Relaxed structures: Ti6IrGe2

One point defect at a time was put into Ti6IrGe2: Ti vacancy (13-fold site); Ge-on-Ti antisite (14-fold site); O interstitial. The perfect cell has 27 atoms. Its lattice was held, and the atoms relaxed.

Ti6IrGe2 (P-62m), relaxed in r2SCAN:
{"group": "P-62m", "cell": {"a": 7.251, "c": 3.216}, "sites": [["Ge", "2d", "1/3", "2/3", 0.5], ["Ir", "1a", 0, 0, 0], ["Ti", "3f", 0, 0.5955, 0], ["Ti", "3g", 0, 0.2652, 0.5]]}

Ti6IrGe2 (P-62m), relaxed in PBEsol:
{"group": "P-62m", "cell": {"a": 7.211, "c": 3.174}, "sites": [["Ge", "2d", "1/3", "2/3", 0.5], ["Ir", "1a", 0, 0, 0], ["Ti", "3f", 0, 0.4039, 0], ["Ti", "3g", 0, 0.7324, 0.5]]}

Ti6IrGe2 (P-62m), relaxed in r2SCAN+D3(BJ):
{"group": "P-62m", "cell": {"a": 7.219, "c": 3.184}, "sites": [["Ge", "2d", "1/3", "2/3", 0.5], ["Ir", "1a", 0, 0, 0], ["Ti", "3f", 0, 0.4043, 0], ["Ti", "3g", 0, 0.7334, 0.5]]}

A neutral Ti vacancy (13-fold site) in Ti6IrGe2 (P-62m), 27-atom cell, relaxed in r2SCAN:
{"group": "Amm2", "cell": {"a": 9.647, "b": 12.56, "c": 7.251}, "sites": [["Ge", "4e", 0.5, 0.1679, 0.4977], ["Ge", "8f", 0.1614, 0.1644, 0.5006], ["Ir", "2a", 0, 0, 0.0137], ["Ir", "4c", 0.3242, 0, 0.9991], ["Ti", "2b", 0.5, 0, 0.2602], ["Ti", "4c", 0.1681, 0, 0.2732], ["Ti", "4c", 0.3416, 0, 0.5932], ["Ti", "4d", 0, 0.2011, 0.198], ["Ti", "4e", 0.5, 0.1293, 0.8686], ["Ti", "8f", 0.1636, 0.1339, 0.8661], ["Ti", "8f", 0.3299, 0.2028, 0.2008]]}

A neutral Ti vacancy (13-fold site) in Ti6IrGe2 (P-62m), 27-atom cell, relaxed in PBEsol:
{"group": "Amm2", "cell": {"a": 9.521, "b": 12.49, "c": 7.211}, "sites": [["Ge", "4e", 0.5, 0.1678, 0.5018], ["Ge", "8f", 0.1599, 0.1638, 0.4991], ["Ir", "2a", 0, 0, 0.9897], ["Ir", "4c", 0.3259, 0, 0.9999], ["Ti", "2b", 0.5, 0, 0.7358], ["Ti", "4c", 0.1667, 0, 0.7262], ["Ti", "4c", 0.3402, 0, 0.4057], ["Ti", "4d", 0, 0.2008, 0.8021], ["Ti", "4e", 0.5, 0.1312, 0.1326], ["Ti", "8f", 0.1641, 0.1349, 0.1351], ["Ti", "8f", 0.3291, 0.2027, 0.7993]]}

A neutral Ti vacancy (13-fold site) in Ti6IrGe2 (P-62m), 27-atom cell, relaxed in r2SCAN+D3(BJ):
{"group": "Amm2", "cell": {"a": 9.551, "b": 12.504, "c": 7.219}, "sites": [["Ge", "4e", 0.5, 0.1678, 0.5021], ["Ge", "8f", 0.1598, 0.1637, 0.4989], ["Ir", "2a", 0, 0, 0.9884], ["Ir", "4c", 0.3248, 0, 0.0007], ["Ti", "2b", 0.5, 0, 0.7379], ["Ti", "4c", 0.1671, 0, 0.726], ["Ti", "4c", 0.3406, 0, 0.4065], ["Ti", "4d", 0, 0.2009, 0.8021], ["Ti", "4e", 0.5, 0.1303, 0.1321], ["Ti", "8f", 0.1636, 0.1345, 0.1347], ["Ti", "8f", 0.3294, 0.2028, 0.7991]]}

A neutral Ge-on-Ti antisite (14-fold site) in Ti6IrGe2 (P-62m), 27-atom cell, relaxed in r2SCAN:
{"group": "Amm2", "cell": {"a": 9.647, "b": 12.56, "c": 7.251}, "sites": [["Ge", "2a", 0, 0, 0.2716], ["Ge", "4d", 0, 0.175, 0.5045], ["Ge", "8f", 0.3322, 0.1659, 0.5003], ["Ir", "2b", 0.5, 0, 0.0012], ["Ir", "4c", 0.1633, 0, 0.9994], ["Ti", "2b", 0.5, 0, 0.5924], ["Ti", "4c", 0.1615, 0, 0.5928], ["Ti", "4c", 0.3359, 0, 0.2649], ["Ti", "4d", 0, 0.1325, 0.8586], ["Ti", "4e", 0.5, 0.2025, 0.2039], ["Ti", "8f", 0.1683, 0.2009, 0.2034], ["Ti", "8f", 0.3329, 0.1308, 0.868]]}

A neutral Ge-on-Ti antisite (14-fold site) in Ti6IrGe2 (P-62m), 27-atom cell, relaxed in PBEsol:
{"group": "Amm2", "cell": {"a": 9.521, "b": 12.49, "c": 7.211}, "sites": [["Ge", "2a", 0, 0, 0.7256], ["Ge", "4d", 0, 0.1741, 0.4959], ["Ge", "8f", 0.3324, 0.166, 0.4997], ["Ir", "2b", 0.5, 0, 0.9981], ["Ir", "4c", 0.1626, 0, 0.0016], ["Ti", "2b", 0.5, 0, 0.407], ["Ti", "4c", 0.1624, 0, 0.4054], ["Ti", "4c", 0.3349, 0, 0.7334], ["Ti", "4d", 0, 0.1343, 0.1425], ["Ti", "4e", 0.5, 0.202, 0.7962], ["Ti", "8f", 0.1684, 0.2006, 0.7972], ["Ti", "8f", 0.3328, 0.132, 0.1329]]}

A neutral Ge-on-Ti antisite (14-fold site) in Ti6IrGe2 (P-62m), 27-atom cell, relaxed in r2SCAN+D3(BJ):
{"group": "Amm2", "cell": {"a": 9.551, "b": 12.504, "c": 7.219}, "sites": [["Ge", "2a", 0, 0, 0.7265], ["Ge", "4d", 0, 0.1746, 0.496], ["Ge", "8f", 0.3322, 0.1659, 0.4997], ["Ir", "2b", 0.5, 0, 0.9984], ["Ir", "4c", 0.1627, 0, 0.0007], ["Ti", "2b", 0.5, 0, 0.4071], ["Ti", "4c", 0.162, 0, 0.4066], ["Ti", "4c", 0.335, 0, 0.7341], ["Ti", "4d", 0, 0.1335, 0.1422], ["Ti", "4e", 0.5, 0.2023, 0.7962], ["Ti", "8f", 0.1683, 0.2008, 0.7969], ["Ti", "8f", 0.3328, 0.1315, 0.1325]]}

A neutral O interstitial in Ti6IrGe2 (P-62m), 27-atom cell, relaxed in r2SCAN:
28
Lattice="7.2513 0 0 -3.6257 6.2798 0 0 0 9.6469" pbc="T T T"
Ti 4.282 0.071 0
Ir -0.011 0.174 0
Ti 1.46 2.492 0
O 3.056 3.599 0
Ti 5.058 3.742 0
Ti 1.923 0.013 1.602
Ge 0.012 4.201 1.578
Ti 2.678 4.642 1.616
Ti 6.278 1.683 1.653
Ge 3.658 1.972 1.842
Ti 1.451 2.571 3.221
Ti -2.156 3.768 3.198
Ir 0.028 0.011 3.253
Ti 0.721 6.172 3.303
Ti 6.279 1.662 4.823
Ge 3.623 2.105 4.823
Ge -0.024 4.136 4.823
Ti 2.662 4.607 4.823
Ti -1.676 6.268 4.823
Ti 0.721 6.172 6.344
Ir 0.028 0.011 6.394
Ti 1.451 2.571 6.426
Ti -2.156 3.768 6.449
Ge 3.658 1.972 7.805
Ti 1.923 0.013 8.045
Ti 6.278 1.683 7.994
Ti 2.678 4.642 8.031
Ge 0.012 4.201 8.069

A neutral O interstitial in Ti6IrGe2 (P-62m), 27-atom cell, relaxed in PBEsol:
28
Lattice="7.2114 0 0 -3.6057 6.2452 0 0 0 9.5214" pbc="T T T"
Ir -0.005 0.149 0
Ti 4.267 0.062 0
Ti 1.44 2.482 0
O 3.062 3.552 0
Ti 5.045 3.725 0
Ti 1.93 0.015 1.578
Ti -0.976 1.689 1.62
Ge 0.009 4.179 1.566
Ti 2.645 4.602 1.597
Ge 3.636 1.974 1.808
Ir 0.028 0.015 3.206
Ti 1.44 2.55 3.179
Ti -2.151 3.75 3.166
Ti 0.724 6.146 3.255
Ti 6.233 1.665 4.761
Ge 3.6 2.09 4.761
Ge -0.021 4.116 4.761
Ti 2.642 4.571 4.761
Ti -1.654 6.233 4.761
Ir 0.028 0.015 6.316
Ti 1.44 2.55 6.342
Ti 0.724 6.146 6.267
Ti -2.151 3.75 6.356
Ge 3.636 1.974 7.713
Ti 1.93 0.015 7.944
Ti -0.976 1.689 7.901
Ti 2.645 4.602 7.924
Ge 0.009 4.179 7.955

A neutral O interstitial in Ti6IrGe2 (P-62m), 27-atom cell, relaxed in r2SCAN+D3(BJ):
28
Lattice="7.2189 0 0 -3.6095 6.2518 0 0 0 9.5512" pbc="T T T"
Ti 4.267 0.069 0
Ir -0.01 0.159 0
Ti 1.449 2.477 0
O 3.052 3.569 0
Ti 5.045 3.725 0
Ti 1.926 0.013 1.585
Ti 6.244 1.685 1.63
Ge 0.012 4.182 1.563
Ti 2.657 4.613 1.604
Ge 3.64 1.969 1.823
Ir 0.028 0.014 3.216
Ti 1.442 2.557 3.189
Ti -2.147 3.753 3.17
Ti 0.719 6.148 3.268
Ti 6.244 1.662 4.776
Ge 3.605 2.095 4.776
Ge -0.023 4.119 4.776
Ti 2.648 4.582 4.776
Ti -1.661 6.24 4.776
Ir 0.028 0.014 6.335
Ti 0.719 6.148 6.283
Ti 1.442 2.557 6.362
Ti -2.147 3.753 6.381
Ge 3.64 1.969 7.728
Ti 6.244 1.685 7.921
Ti 2.657 4.613 7.947
Ti 1.926 0.013 7.966
Ge 0.012 4.182 7.988
